Relaxed structures from a DFT study of these cases:
- N on C's site with added H near the interface of SiO2 on 4H-SiC(11-20)
- N on C's site near the interface of SiO2 on 4H-SiC(11-20)

They can include metastable forms and reference structures, such as a clean host or a free molecule. Learned potentials proposed many of the starting structures, and made any amorphous part.

A periodic cell (C79H5NO57Si106), relaxed in r2SCAN:
248
Lattice="10.6618 0 0 0 10.0772 0 0.455 0.5969 26.1351" pbc="T T T"
C 8.114 2.119 0.511
Si 2.823 0.163 0.608
C 2.841 2.084 0.571
C 4.571 7.086 0.638
C 6.433 9.529 0.629
Si 8.136 0.221 0.712
Si 4.588 5.194 0.698
C 10.07 7.227 0.729
Si 6.364 7.632 0.656
C 1.104 9.518 0.742
Si 1.038 2.641 0.764
Si 6.344 2.735 0.759
C 0.955 4.537 0.766
C 6.356 4.607 0.802
Si 9.941 5.358 0.769
Si 1.194 7.674 0.875
Si 9.043 2.737 2.126
Si 0.15 0.179 2.214
Si 5.472 0.157 2.166
C 5.484 2.046 2.248
Si 3.72 2.676 2.173
C 3.709 4.56 2.223
C 7.295 7.116 2.21
Si 3.744 7.72 2.235
Si 9.072 7.779 2.224
C 3.699 9.624 2.18
C 9.04 9.666 2.22
C 0.143 2.063 2.257
C 9.051 4.628 2.253
Si 1.937 5.17 2.275
Si 7.273 5.233 2.294
C 2.008 7.041 2.357
Si 2.83 0.175 3.735
C 2.823 2.068 3.728
C 8.162 2.096 3.71
C 6.387 9.624 3.719
Si 8.158 0.203 3.751
Si 1.041 2.688 3.787
Si 6.38 2.691 3.772
C 1.047 4.57 3.806
C 6.379 4.581 3.799
Si 4.607 5.208 3.766
Si 9.94 5.221 3.792
C 4.642 7.108 3.758
C 9.946 7.122 3.77
Si 1.067 7.727 3.813
Si 6.409 7.741 3.755
C 1.058 9.617 3.751
Si 0.17 0.176 5.3
Si 5.5 0.176 5.277
C 0.163 2.067 5.318
C 5.498 2.069 5.305
Si 3.72 2.692 5.281
Si 9.052 2.702 5.282
C 3.723 4.582 5.303
C 9.054 4.588 5.318
Si 1.948 5.212 5.327
Si 7.278 5.217 5.322
C 1.958 7.107 5.337
C 7.289 7.113 5.295
Si 3.736 7.733 5.297
Si 9.06 7.742 5.304
C 3.724 9.622 5.274
C 9.05 9.633 5.288
Si 2.84 0.177 6.821
Si 8.17 0.181 6.83
C 2.836 2.072 6.822
C 8.167 2.075 6.827
Si 6.39 2.696 6.844
Si 4.619 5.215 6.842
Si 9.951 5.218 6.849
C 4.626 7.11 6.829
C 9.956 7.114 6.838
Si 6.401 7.737 6.831
C 1.063 9.624 6.839
C 6.394 9.625 6.817
Si 1.058 2.695 6.855
C 1.063 4.584 6.862
C 6.394 4.585 6.853
Si 1.071 7.736 6.863
C 3.732 9.625 8.349
C 0.174 2.073 8.4
C 5.504 2.074 8.382
Si 3.726 2.695 8.366
Si 9.059 2.698 8.376
C 3.735 4.584 8.379
C 9.066 4.587 8.38
Si 1.961 5.216 8.396
Si 7.29 5.218 8.383
C 1.965 7.112 8.397
C 7.298 7.113 8.366
Si 3.741 7.737 8.368
Si 9.075 7.738 8.375
C 9.064 9.627 8.366
Si 0.179 10.255 8.385
Si 5.507 10.256 8.362
C 2.842 2.069 9.897
C 8.168 2.074 9.914
Si 1.066 2.695 9.947
Si 6.392 2.698 9.927
C 1.079 4.586 9.937
C 6.406 4.587 9.922
Si 4.631 5.222 9.914
Si 9.966 5.216 9.911
C 4.635 7.113 9.893
C 9.979 7.111 9.908
Si 1.095 7.739 9.943
Si 6.41 7.742 9.897
C 1.072 9.629 9.924
C 6.4 9.63 9.896
Si 2.853 10.244 9.899
Si 8.177 10.256 9.904
Si 3.722 2.703 11.431
C 9.079 4.583 11.442
Si 7.306 5.227 11.446
C 7.32 7.121 11.428
Si 9.093 7.746 11.432
C 3.739 9.602 11.416
C 9.074 9.63 11.433
Si 5.498 10.26 11.437
C 5.497 2.082 11.473
C 10.824 2.084 11.509
Si 9.055 2.694 11.453
C 3.751 4.595 11.459
Si 1.98 5.217 11.476
C 2.002 7.11 11.495
Si 3.78 7.717 11.458
Si 10.848 10.26 11.475
N 4.755 7.014 12.79
C 2.789 2.049 12.893
Si 6.375 7.746 12.921
C 8.135 2.052 12.987
Si 6.383 2.72 13.023
C 1.125 4.621 13.041
C 6.422 4.611 13.005
Si 4.65 5.242 12.987
Si 9.995 5.227 12.953
C 9.993 7.11 12.962
Si 1.116 7.753 13.037
C 1.069 9.621 13.009
C 6.387 9.628 12.954
Si 2.856 10.231 12.976
Si 8.153 10.224 12.963
Si 1.075 2.719 13.063
Si 3.622 2.604 14.414
Si 9.029 2.71 14.443
C 3.82 9.7 14.373
C 5.418 2.081 14.537
C 9.076 4.601 14.471
Si 7.326 5.294 14.489
C 7.29 7.161 14.463
Si 9.065 7.701 14.454
C 9.067 9.55 14.451
Si 10.797 10.185 14.541
Si 5.48 10.256 14.509
C 10.78 2.014 14.605
C 3.788 4.548 14.56
Si 2.043 5.33 14.579
C 1.978 7.207 14.633
Si 3.455 8.23 15.166
H 8.569 9.926 15.353
H 2.914 2.199 15.642
O 1.004 4.995 15.802
O 9.765 6.917 15.781
O 6.269 9.499 15.783
O 5.529 2.708 15.877
O 6.458 5.039 15.859
Si 10.065 5.283 15.898
O 4.86 7.302 15.88
Si 6.5 7.901 15.944
O 0.626 9.439 15.927
O 8.497 2.328 15.969
O 0.386 2.407 16.019
Si 5.021 4.283 15.97
Si 1.342 8.014 16.274
O 2.878 8.433 16.696
H 4.521 7.025 16.752
Si 9.729 2.788 16.952
O 9.639 4.416 17.213
O 4.352 4.682 17.393
O 7.083 7.51 17.4
O 0.886 7.24 17.634
O 9.732 2.063 18.367
Si 7.029 8.108 18.931
Si 4.404 4.334 18.976
O 5.52 8.7 18.979
Si 1.308 7.696 19.136
O 8.309 9.096 19.084
O 3.885 2.848 19.259
O 2.882 8.035 19.297
O 5.945 4.449 19.427
O 0.348 8.965 19.431
O 3.697 10.427 19.53
O 3.487 5.382 19.777
Si 4.132 8.918 19.79
Si 9.265 2.195 19.907
O 7.713 2.596 19.981
Si 9.582 9.319 20.089
Si 3.247 1.714 20.199
O 1.102 6.466 20.175
O 7.197 7.091 20.162
O 1.645 1.911 20.259
O 9.513 0.764 20.58
Si 6.795 3.749 20.615
O 10.149 3.239 20.762
Si 2.331 5.672 20.884
Si 0.957 2.903 21.339
O 7.692 4.87 21.33
O 9.528 8.443 21.424
O 4.419 8.598 21.35
O 1.776 4.286 21.465
Si 7.141 6.352 21.605
O 3.699 1.742 21.749
O 5.791 3.194 21.723
O 5.606 6.364 22.122
O 2.984 6.517 22.102
Si 4.347 7.349 22.379
Si 4.96 2.181 22.641
O 0.982 2.219 22.816
O 8.049 6.963 22.794
Si 8.897 8.334 22.891
O 5.848 0.9 23
O 7.895 9.539 23.22
O 8.041 2.025 23.918
O 4.416 7.913 23.885
Si 7.135 0.676 23.951
O 4.51 2.904 23.999
O 10.038 3.744 24.037
O 10.105 8.274 23.971
Si 0.851 3.097 24.171
O 2.211 3.998 24.334
O 7.602 4.563 24.427
Si 8.637 3.293 24.736
Si 3.638 3.667 25.108
Si 3.977 8.357 25.366
Si 10.314 8.985 25.404
O 6.455 10.514 25.422
O 4.327 5.095 25.512
Si 7.79 5.798 25.493
O 7.477 7.425 25.462
O 0.987 9.953 25.512
O 3.88 9.995 25.462
O 9.167 10.126 25.525
O 0.758 2.443 25.652
H 6.02 2.908 25.729
O 9.401 5.652 25.663
O 2.492 7.742 25.691
H 1.936 5.529 26.03

A periodic cell (C79H5NO57Si106, charge +2), relaxed in HSE06:
248
Lattice="10.6618 0 0 0 10.0772 0 0.455 0.5969 26.1351" pbc="T T T"
C 8.106 2.111 0.538
Si 2.801 0.152 0.631
C 2.829 2.073 0.595
C 6.417 9.516 0.612
Si 8.119 0.207 0.721
Si 4.574 5.184 0.731
C 4.552 7.073 0.669
Si 6.345 7.617 0.669
Si 1.027 2.633 0.776
Si 6.333 2.722 0.778
C 0.937 4.528 0.792
C 6.337 4.591 0.835
Si 9.925 5.35 0.798
C 10.053 7.218 0.752
C 1.082 9.511 0.761
Si 1.177 7.667 0.9
Si 9.022 2.726 2.14
Si 5.449 0.144 2.159
Si 0.127 0.169 2.227
Si 3.7 2.664 2.188
C 7.272 7.105 2.232
Si 9.048 7.769 2.238
C 3.676 9.612 2.205
C 9.015 9.655 2.238
C 5.463 2.032 2.266
C 0.121 2.052 2.27
C 3.686 4.547 2.253
C 9.029 4.617 2.281
Si 1.914 5.158 2.295
Si 7.252 5.221 2.317
Si 3.72 7.709 2.255
C 1.986 7.028 2.385
Si 2.801 0.164 3.748
C 2.794 2.055 3.747
C 8.134 2.085 3.727
C 6.357 9.613 3.729
Si 8.127 0.193 3.757
Si 1.013 2.677 3.794
Si 6.352 2.678 3.781
C 1.017 4.558 3.828
C 6.349 4.568 3.823
Si 4.58 5.196 3.783
Si 9.913 5.211 3.808
C 4.614 7.096 3.787
C 9.917 7.111 3.792
Si 1.036 7.717 3.825
Si 6.38 7.729 3.765
C 1.028 9.606 3.772
Si 0.132 0.166 5.302
Si 5.463 0.165 5.277
C 0.127 2.056 5.331
C 5.462 2.056 5.321
Si 3.685 2.68 5.287
Si 9.017 2.691 5.286
C 3.687 4.571 5.326
C 9.018 4.577 5.338
Si 1.914 5.2 5.336
Si 7.244 5.206 5.332
C 7.254 7.101 5.318
Si 3.699 7.721 5.307
Si 9.024 7.732 5.312
C 3.689 9.61 5.3
C 9.013 9.622 5.305
C 1.924 7.095 5.357
Si 2.796 0.166 6.827
Si 8.126 0.172 6.83
C 2.793 2.06 6.839
C 8.124 2.064 6.84
Si 6.349 2.684 6.845
Si 4.579 5.202 6.848
Si 6.359 7.727 6.836
C 6.35 9.614 6.835
Si 1.016 2.684 6.855
C 1.022 4.572 6.877
C 6.352 4.573 6.872
Si 9.91 5.208 6.854
C 4.586 7.097 6.858
C 9.914 7.104 6.86
Si 1.027 7.726 6.861
C 1.02 9.614 6.854
C 5.454 2.062 8.395
C 10.785 2.064 8.408
Si 3.679 2.683 8.365
Si 9.01 2.688 8.372
C 3.687 4.573 8.398
C 9.019 4.577 8.395
Si 1.912 5.204 8.395
Si 7.246 5.206 8.384
C 1.917 7.101 8.408
C 7.25 7.102 8.387
Si 3.688 7.726 8.368
Si 9.024 7.73 8.376
C 3.683 9.612 8.384
C 9.012 9.617 8.382
Si 5.458 10.247 8.361
Si 10.787 10.249 8.377
C 2.784 2.061 9.912
C 8.113 2.065 9.923
Si 1.005 2.687 9.94
Si 6.341 2.685 9.921
C 1.025 4.576 9.947
C 6.355 4.574 9.935
Si 4.586 5.197 9.912
Si 9.911 5.205 9.911
C 4.596 7.093 9.926
C 9.916 7.102 9.929
Si 1.025 7.733 9.916
Si 6.366 7.735 9.897
C 1.009 9.621 9.934
C 6.342 9.619 9.917
Si 2.783 10.243 9.902
Si 8.12 10.25 9.901
Si 3.663 2.682 11.429
Si 8.992 2.689 11.45
Si 7.253 5.201 11.446
Si 3.676 7.728 11.38
Si 9.04 7.74 11.447
Si 5.442 10.259 11.433
C 5.435 2.07 11.482
C 10.762 2.079 11.511
C 3.694 4.586 11.473
C 9.025 4.579 11.454
Si 1.915 5.203 11.467
C 1.936 7.1 11.472
C 7.251 7.101 11.451
C 3.68 9.593 11.471
C 8.997 9.622 11.452
Si 10.772 10.262 11.457
C 2.726 2.041 12.916
N 4.648 7.038 12.935
Si 6.404 7.758 12.941
C 8.067 2.051 12.994
Si 6.319 2.689 13.025
C 1.069 4.617 13.043
C 6.364 4.594 13.016
Si 4.589 5.122 13.006
Si 9.936 5.226 12.959
C 9.941 7.112 12.994
Si 1.048 7.752 12.986
C 0.99 9.622 13.003
C 6.288 9.621 12.981
Si 2.745 10.246 12.973
Si 8.084 10.232 12.974
Si 0.996 2.719 13.052
Si 3.785 7.711 14.318
Si 3.557 2.605 14.43
Si 8.965 2.732 14.441
C 9.024 4.617 14.471
Si 7.282 5.289 14.495
C 2.067 7.194 14.506
C 7.233 7.164 14.493
Si 9.028 7.707 14.509
C 3.724 9.521 14.465
C 8.979 9.56 14.464
Si 10.688 10.232 14.497
C 5.344 2.05 14.56
C 10.711 2.048 14.587
C 3.728 4.525 14.593
Si 1.964 5.306 14.578
Si 5.446 10.239 14.554
H 8.504 9.95 15.372
H 2.87 2.13 15.647
O 6.414 5.025 15.849
O 0.947 5.085 15.815
O 9.676 6.93 15.837
O 4.754 7.255 15.758
O 3.105 9.394 15.786
O 0.579 9.483 15.842
O 6.177 9.474 15.824
O 5.481 2.68 15.861
Si 9.999 5.317 15.912
O 8.45 2.344 15.96
O 0.326 2.453 15.966
Si 4.998 4.254 16.009
Si 6.429 7.879 15.991
Si 1.76 8.403 15.951
H 4.249 7.09 16.575
Si 9.681 2.811 16.946
O 9.589 4.433 17.205
O 1.708 7.589 17.323
O 4.372 4.653 17.425
O 6.957 7.504 17.444
O 9.694 2.076 18.336
Si 1.749 7.797 18.947
Si 4.554 4.274 19.005
Si 7.183 8.139 18.969
O 8.623 8.873 18.979
O 3.337 8.059 19.146
O 5.861 9.053 19.135
O 3.961 2.821 19.253
O 6.12 4.292 19.346
O 0.631 8.906 19.308
O 3.731 10.445 19.606
O 1.432 6.481 19.823
Si 9.334 2.122 19.916
O 3.761 5.344 19.879
Si 4.413 9.037 19.86
Si 9.857 9.212 20.01
O 7.784 2.458 20.138
Si 3.306 1.749 20.25
O 7.198 7.075 20.153
O 1.716 1.979 20.265
O 9.714 0.667 20.443
O 10.188 3.214 20.727
Si 6.886 3.689 20.65
Si 2.482 5.704 20.8
Si 1.004 2.978 21.32
O 7.739 4.869 21.319
O 1.769 4.396 21.381
O 9.755 8.416 21.394
O 4.582 8.641 21.404
Si 7.186 6.349 21.609
O 5.818 3.237 21.743
O 3.747 1.788 21.792
O 3.03 6.613 22.017
O 5.668 6.376 22.172
Si 4.413 7.372 22.4
Si 5.019 2.208 22.68
O 8.136 7.011 22.724
O 1.022 2.315 22.799
Si 9.011 8.363 22.828
O 5.922 0.93 22.999
O 8.009 9.583 23.134
Si 7.211 0.661 23.94
O 4.401 7.899 23.916
O 8.092 2.022 23.955
O 4.54 2.908 24.038
O 10.149 8.283 23.976
O 10.048 3.768 24.069
Si 0.864 3.135 24.183
O 2.23 4.018 24.363
O 7.599 4.554 24.46
Si 8.654 3.301 24.77
Si 3.646 3.662 25.134
Si 3.961 8.348 25.393
Si 10.309 8.976 25.42
O 6.491 10.462 25.394
Si 7.774 5.783 25.53
O 7.451 7.402 25.483
O 3.877 9.983 25.5
O 9.151 10.103 25.541
O 0.767 2.449 25.649
O 4.324 5.085 25.551
O 0.97 9.95 25.556
H 6.014 2.879 25.75
O 9.38 5.636 25.705
O 2.476 7.739 25.721
H 1.918 5.524 26.057

A periodic cell (C79H5NO57Si106, charge +1, net moment 1 μB), relaxed in HSE06:
248
Lattice="10.6618 0 0 0 10.0772 0 0.455 0.5969 26.1351" pbc="T T T"
C 8.116 2.118 0.539
Si 2.818 0.157 0.625
C 2.845 2.078 0.59
C 6.431 9.527 0.637
Si 8.134 0.217 0.731
Si 4.589 5.191 0.718
C 4.57 7.081 0.654
C 10.071 7.225 0.749
Si 6.363 7.627 0.671
Si 1.044 2.64 0.779
Si 6.346 2.734 0.777
C 0.957 4.536 0.788
C 6.355 4.604 0.829
Si 9.944 5.357 0.791
C 1.097 9.516 0.753
Si 1.194 7.673 0.895
Si 9.043 2.735 2.138
Si 0.15 0.177 2.224
Si 5.472 0.153 2.172
Si 3.721 2.672 2.183
C 3.709 4.556 2.243
C 7.297 7.115 2.227
Si 3.744 7.718 2.244
Si 9.072 7.778 2.236
C 3.698 9.621 2.197
C 9.04 9.664 2.239
C 5.483 2.041 2.265
C 0.143 2.062 2.273
C 9.052 4.626 2.274
Si 1.938 5.167 2.289
Si 7.275 5.232 2.31
C 2.01 7.037 2.377
Si 2.829 0.174 3.742
C 2.821 2.066 3.741
C 8.161 2.096 3.724
C 6.387 9.623 3.731
Si 8.156 0.203 3.759
Si 1.041 2.687 3.794
Si 6.38 2.69 3.779
C 1.047 4.569 3.822
C 6.379 4.579 3.816
Si 4.609 5.207 3.773
Si 9.942 5.221 3.802
C 4.643 7.106 3.771
C 9.948 7.121 3.784
Si 1.067 7.727 3.822
Si 6.41 7.74 3.761
C 1.057 9.616 3.765
Si 0.167 0.177 5.302
Si 5.498 0.177 5.276
C 0.161 2.068 5.329
C 5.496 2.069 5.315
Si 3.718 2.692 5.281
Si 9.051 2.703 5.284
C 3.722 4.582 5.313
C 9.054 4.589 5.33
Si 1.949 5.213 5.331
Si 7.279 5.217 5.325
C 1.96 7.108 5.35
C 7.291 7.113 5.306
Si 3.735 7.733 5.296
Si 9.061 7.744 5.308
C 3.724 9.622 5.286
C 9.049 9.634 5.298
Si 2.836 0.18 6.817
Si 8.168 0.185 6.827
C 2.832 2.073 6.827
C 8.164 2.078 6.834
Si 6.388 2.698 6.84
Si 4.62 5.216 6.837
Si 9.952 5.221 6.849
C 4.628 7.11 6.834
C 9.957 7.117 6.847
Si 6.402 7.74 6.827
C 1.061 9.627 6.847
C 6.392 9.627 6.823
Si 1.056 2.697 6.854
C 1.063 4.586 6.87
C 6.393 4.587 6.86
Si 1.069 7.739 6.863
C 0.169 2.079 8.405
C 5.5 2.077 8.384
Si 3.724 2.697 8.355
Si 9.056 2.703 8.37
C 3.732 4.587 8.379
C 9.066 4.592 8.385
Si 1.958 5.22 8.392
Si 7.293 5.221 8.376
C 1.965 7.117 8.406
C 7.3 7.116 8.368
Si 3.737 7.74 8.35
Si 9.075 7.744 8.37
C 3.73 9.627 8.358
C 9.06 9.632 8.369
Si 0.173 10.263 8.379
Si 5.505 10.262 8.352
C 2.834 2.075 9.893
C 8.165 2.081 9.915
Si 1.057 2.704 9.941
Si 6.392 2.702 9.914
C 1.078 4.595 9.94
C 6.407 4.591 9.92
Si 4.635 5.215 9.895
Si 9.964 5.222 9.906
C 4.646 7.11 9.884
C 9.974 7.117 9.912
Si 1.083 7.748 9.935
Si 6.419 7.75 9.882
C 1.064 9.637 9.928
C 6.397 9.635 9.895
Si 2.836 10.259 9.882
Si 8.175 10.266 9.893
Si 3.716 2.701 11.41
Si 9.051 2.707 11.446
C 3.747 4.595 11.444
C 9.082 4.596 11.443
Si 7.312 5.224 11.434
C 7.317 7.122 11.423
Si 3.74 7.743 11.355
Si 9.105 7.755 11.434
C 3.735 9.611 11.421
C 9.066 9.639 11.428
Si 5.498 10.275 11.415
C 5.491 2.087 11.465
C 10.82 2.098 11.509
Si 1.971 5.225 11.47
C 1.999 7.122 11.5
Si 10.837 10.276 11.466
N 4.745 7.028 12.769
C 2.782 2.068 12.889
Si 6.465 7.773 12.922
C 6.374 9.639 12.938
Si 8.155 10.247 12.948
Si 2.812 10.272 12.939
C 8.131 2.067 12.981
Si 6.384 2.72 13.005
C 1.128 4.647 13.043
C 6.425 4.613 12.995
Si 4.649 5.141 12.972
Si 9.994 5.248 12.954
C 10.006 7.131 12.971
C 1.058 9.643 13.013
Si 1.058 2.744 13.06
Si 1.129 7.774 13.061
H 4.224 7.349 13.58
C 3.864 9.656 14.306
Si 3.626 2.633 14.401
Si 9.024 2.74 14.44
C 9.038 9.57 14.432
C 5.417 2.102 14.533
C 9.071 4.627 14.463
Si 7.324 5.317 14.49
C 7.292 7.18 14.467
Si 9.062 7.719 14.465
Si 10.751 10.225 14.521
Si 5.55 10.289 14.515
C 10.773 2.049 14.6
C 3.784 4.559 14.554
Si 2.04 5.363 14.589
C 2.032 7.25 14.666
Si 3.514 8.222 15.343
H 8.543 9.943 15.336
H 2.937 2.155 15.619
O 4.841 7.358 15.726
O 5.534 2.739 15.828
O 1 5.024 15.792
O 6.453 5.066 15.849
O 9.776 6.943 15.777
O 6.274 9.524 15.778
Si 10.063 5.311 15.896
O 0.546 9.48 15.905
O 0.378 2.44 15.986
O 8.503 2.351 15.959
Si 5.022 4.316 15.988
Si 6.386 7.884 15.953
Si 1.331 8.115 16.283
O 2.812 8.738 16.688
Si 9.731 2.815 16.948
O 9.636 4.44 17.196
O 4.327 4.604 17.396
O 7.032 7.535 17.388
O 0.954 7.28 17.61
O 9.748 2.098 18.355
Si 7.032 8.121 18.924
Si 4.397 4.307 18.988
O 5.566 8.797 19.024
Si 1.36 7.709 19.136
O 8.359 9.048 19.055
O 3.898 2.82 19.277
O 2.938 8.02 19.263
O 5.937 4.44 19.427
O 0.384 8.961 19.428
O 3.651 10.417 19.559
O 3.471 5.344 19.781
Si 4.154 8.93 19.803
Si 9.269 2.202 19.899
O 7.723 2.615 19.961
O 7.181 7.095 20.148
Si 9.607 9.307 20.075
Si 3.244 1.712 20.233
O 1.128 6.476 20.154
O 1.65 1.934 20.291
O 9.511 0.759 20.531
Si 6.798 3.754 20.614
O 10.143 3.232 20.773
Si 2.333 5.669 20.888
O 7.683 4.886 21.323
Si 0.948 2.918 21.362
O 9.556 8.47 21.433
O 4.408 8.601 21.363
O 1.743 4.31 21.491
Si 7.138 6.37 21.596
O 5.816 3.181 21.729
O 3.713 1.747 21.774
O 5.613 6.386 22.133
O 2.991 6.515 22.097
Si 4.344 7.353 22.388
Si 4.977 2.188 22.658
O 0.978 2.236 22.838
O 8.056 6.985 22.773
Si 8.91 8.349 22.891
O 5.861 0.912 23.034
O 7.911 9.551 23.237
O 4.395 7.907 23.899
Si 7.149 0.679 23.975
O 8.055 2.024 23.958
O 4.521 2.921 24.01
O 10.104 8.279 23.986
O 10.043 3.75 24.075
Si 0.854 3.103 24.196
O 2.214 3.996 24.368
O 7.606 4.559 24.462
Si 8.644 3.295 24.767
Si 3.645 3.664 25.124
Si 3.971 8.352 25.38
Si 10.314 8.982 25.42
O 6.469 10.51 25.445
O 4.329 5.088 25.542
Si 7.793 5.792 25.523
O 7.475 7.413 25.488
O 0.985 9.948 25.546
O 3.881 9.987 25.489
O 9.168 10.119 25.553
O 0.764 2.442 25.674
H 6.02 2.906 25.748
O 9.4 5.646 25.696
O 2.49 7.74 25.717
H 1.937 5.528 26.05

A periodic cell (C79H5NO57Si106), relaxed in HSE06:
248
Lattice="10.6618 0 0 0 10.0772 0 0.455 0.5969 26.1351" pbc="T T T"
C 8.116 2.118 0.538
Si 2.819 0.156 0.625
C 2.844 2.078 0.589
C 6.431 9.527 0.638
Si 8.135 0.216 0.734
Si 4.589 5.19 0.719
C 4.57 7.08 0.651
C 10.071 7.224 0.748
Si 6.363 7.626 0.672
Si 1.043 2.639 0.779
Si 6.347 2.734 0.779
C 0.957 4.535 0.787
C 6.356 4.604 0.829
Si 9.944 5.356 0.794
C 1.097 9.515 0.752
Si 1.195 7.673 0.896
Si 9.044 2.734 2.142
Si 0.151 0.176 2.227
Si 5.473 0.152 2.175
Si 3.72 2.671 2.185
C 3.71 4.556 2.241
C 7.298 7.114 2.225
Si 3.745 7.717 2.245
Si 9.073 7.777 2.239
C 3.698 9.621 2.193
C 9.041 9.664 2.238
C 5.483 2.041 2.264
C 0.143 2.061 2.271
C 9.052 4.625 2.274
Si 1.938 5.167 2.291
Si 7.276 5.231 2.314
C 2.011 7.037 2.375
Si 2.83 0.173 3.743
C 2.822 2.066 3.739
C 8.161 2.095 3.723
C 6.388 9.623 3.728
Si 8.157 0.202 3.762
Si 1.041 2.686 3.797
Si 6.38 2.689 3.782
C 1.047 4.568 3.821
C 6.379 4.579 3.815
Si 4.609 5.206 3.777
Si 9.943 5.22 3.806
C 4.644 7.106 3.766
C 9.949 7.121 3.782
Si 1.068 7.726 3.825
Si 6.411 7.739 3.764
C 1.058 9.616 3.762
Si 0.169 0.176 5.305
Si 5.499 0.176 5.28
C 0.162 2.067 5.327
C 5.496 2.068 5.313
Si 3.719 2.692 5.285
Si 9.051 2.702 5.289
C 3.723 4.582 5.311
C 9.054 4.589 5.329
Si 1.95 5.212 5.336
Si 7.279 5.217 5.331
C 1.961 7.107 5.347
C 7.293 7.112 5.302
Si 3.737 7.733 5.298
Si 9.062 7.742 5.311
C 3.725 9.622 5.28
C 9.051 9.633 5.295
Si 2.839 0.179 6.82
Si 8.169 0.183 6.831
C 2.833 2.073 6.825
C 8.165 2.077 6.832
Si 6.389 2.698 6.846
Si 4.62 5.216 6.843
C 4.629 7.11 6.826
C 9.959 7.116 6.843
Si 6.403 7.738 6.832
C 1.063 9.626 6.843
C 6.395 9.626 6.819
Si 1.057 2.697 6.859
C 1.064 4.586 6.868
C 6.394 4.586 6.859
Si 9.952 5.22 6.854
Si 1.072 7.738 6.868
C 3.732 9.627 8.346
C 0.17 2.077 8.402
C 5.501 2.076 8.382
Si 3.724 2.698 8.362
Si 9.057 2.702 8.375
C 3.734 4.586 8.379
C 9.066 4.59 8.383
Si 1.961 5.22 8.398
Si 7.292 5.221 8.384
C 1.969 7.116 8.401
C 7.303 7.115 8.363
Si 3.742 7.74 8.355
Si 9.078 7.741 8.375
C 9.063 9.63 8.364
Si 0.177 10.26 8.384
Si 5.506 10.259 8.356
C 2.837 2.074 9.892
C 8.165 2.079 9.911
Si 1.061 2.703 9.945
Si 6.39 2.703 9.92
C 1.078 4.592 9.938
C 6.405 4.591 9.92
Si 4.632 5.223 9.908
Si 9.966 5.222 9.91
C 4.641 7.115 9.87
C 9.985 7.116 9.905
Si 1.097 7.744 9.945
Si 6.417 7.744 9.89
C 1.071 9.635 9.922
C 6.399 9.633 9.889
Si 2.848 10.251 9.884
Si 8.175 10.262 9.895
Si 3.718 2.71 11.418
Si 9.05 2.705 11.448
C 9.08 4.592 11.439
Si 7.307 5.23 11.444
C 7.337 7.123 11.414
Si 3.782 7.707 11.418
Si 9.107 7.751 11.43
C 3.732 9.609 11.405
C 9.076 9.637 11.418
Si 5.497 10.271 11.419
C 5.49 2.088 11.462
C 10.821 2.095 11.506
C 3.746 4.6 11.453
Si 1.976 5.226 11.476
C 2.005 7.119 11.499
Si 10.842 10.271 11.465
N 4.776 7.012 12.73
C 2.78 2.061 12.89
Si 6.403 7.733 12.908
C 6.394 9.634 12.928
Si 8.153 10.235 12.937
Si 2.815 10.263 12.935
C 8.127 2.063 12.976
Si 6.375 2.725 13.009
C 1.125 4.639 13.041
C 6.415 4.613 13
Si 4.649 5.25 12.978
Si 9.994 5.244 12.951
C 10.005 7.126 12.965
C 1.057 9.637 13.009
Si 1.059 2.739 13.06
Si 1.132 7.763 13.062
H 4.274 8.783 13.524
C 3.902 9.532 14.229
Si 3.625 2.642 14.396
Si 9.02 2.734 14.431
C 9.04 9.563 14.424
C 5.407 2.084 14.531
C 9.069 4.619 14.459
Si 7.318 5.314 14.486
C 7.285 7.172 14.459
Si 9.049 7.711 14.454
Si 10.753 10.213 14.52
Si 5.545 10.271 14.501
C 10.768 2.039 14.597
C 3.779 4.56 14.552
Si 2.039 5.358 14.59
C 2.002 7.236 14.673
Si 3.512 8.169 15.326
H 8.534 9.935 15.322
H 2.934 2.145 15.605
O 5.517 2.729 15.829
O 0.994 5.008 15.794
O 9.764 6.935 15.772
O 4.841 7.332 15.77
O 6.272 9.514 15.773
O 6.458 5.047 15.852
Si 10.059 5.307 15.886
Si 6.376 7.871 15.94
O 0.553 9.479 15.909
O 8.496 2.347 15.954
O 0.372 2.428 15.988
Si 5.016 4.314 15.971
Si 1.326 8.097 16.273
O 2.81 8.671 16.693
Si 9.724 2.814 16.936
O 9.631 4.437 17.194
O 4.333 4.595 17.395
O 7.04 7.539 17.385
O 0.919 7.282 17.616
O 9.735 2.101 18.351
Si 7.035 8.122 18.91
Si 4.4 4.305 18.978
O 5.57 8.799 19.033
Si 1.353 7.709 19.124
O 8.359 9.053 19.062
O 3.915 2.814 19.285
O 2.935 8.007 19.275
O 5.935 4.448 19.439
O 0.393 8.97 19.443
O 3.638 10.411 19.558
O 3.466 5.332 19.78
Si 4.151 8.925 19.795
Si 9.266 2.205 19.892
O 7.718 2.613 19.975
O 7.187 7.097 20.142
Si 9.611 9.314 20.074
Si 3.246 1.709 20.229
O 1.121 6.478 20.152
O 1.653 1.945 20.288
O 9.514 0.765 20.534
Si 6.795 3.757 20.619
O 10.14 3.236 20.768
Si 2.329 5.673 20.879
O 7.681 4.888 21.329
Si 0.945 2.926 21.357
O 9.557 8.479 21.436
O 4.404 8.607 21.362
O 1.736 4.319 21.496
Si 7.139 6.376 21.588
O 5.814 3.187 21.738
O 3.714 1.739 21.773
O 5.614 6.394 22.129
O 2.992 6.515 22.091
Si 4.342 7.357 22.381
Si 4.974 2.186 22.657
O 0.976 2.24 22.834
O 8.055 6.989 22.769
Si 8.909 8.351 22.89
O 5.862 0.912 23.035
O 7.911 9.553 23.241
O 4.391 7.907 23.896
Si 7.149 0.681 23.977
O 8.055 2.026 23.959
O 4.515 2.913 24.012
O 10.102 8.279 23.988
O 10.043 3.751 24.075
Si 0.854 3.105 24.193
O 2.215 3.999 24.366
O 7.608 4.56 24.462
Si 8.645 3.296 24.77
Si 3.644 3.663 25.126
Si 3.97 8.351 25.378
Si 10.312 8.981 25.422
O 6.468 10.513 25.446
O 4.331 5.086 25.54
Si 7.793 5.792 25.525
O 7.475 7.413 25.486
O 0.983 9.948 25.544
O 3.879 9.986 25.486
O 9.167 10.119 25.553
O 0.765 2.443 25.67
H 6.024 2.911 25.745
O 9.401 5.647 25.696
O 2.489 7.74 25.714
H 1.935 5.528 26.049
